Relaxed crystal structures

HgCd2Te2Se (Cm), relaxed in r2SCAN+rVV10:
{"group": "Cm", "cell": {"a": 14.97, "b": 4.524, "c": 6.363, "beta": 115.17}, "sites": [["Cd", "2a", 0, 0, 0.02], ["Cd", "2a", 0.3424, 0, 0.3292], ["Hg", "2a", 0.6607, 0, 0.6502], ["Se", "2a", 0.5002, 0, 0.2434], ["Te", "2a", 0.1655, 0, 0.917], ["Te", "2a", 0.8357, 0, 0.5837]]}

HgCdTeS (I212121), relaxed in r2SCAN+rVV10:
{"group": "I2_12_12_1", "cell": {"a": 6.209, "b": 6.195, "c": 12.328}, "sites": [["Cd", "4a", 0.7904, 0, 0.25], ["Hg", "4b", 0.25, 0.0296, 0], ["S", "4c", 0, 0.25, 0.1254], ["Te", "4c", 0, 0.25, 0.6276]]}
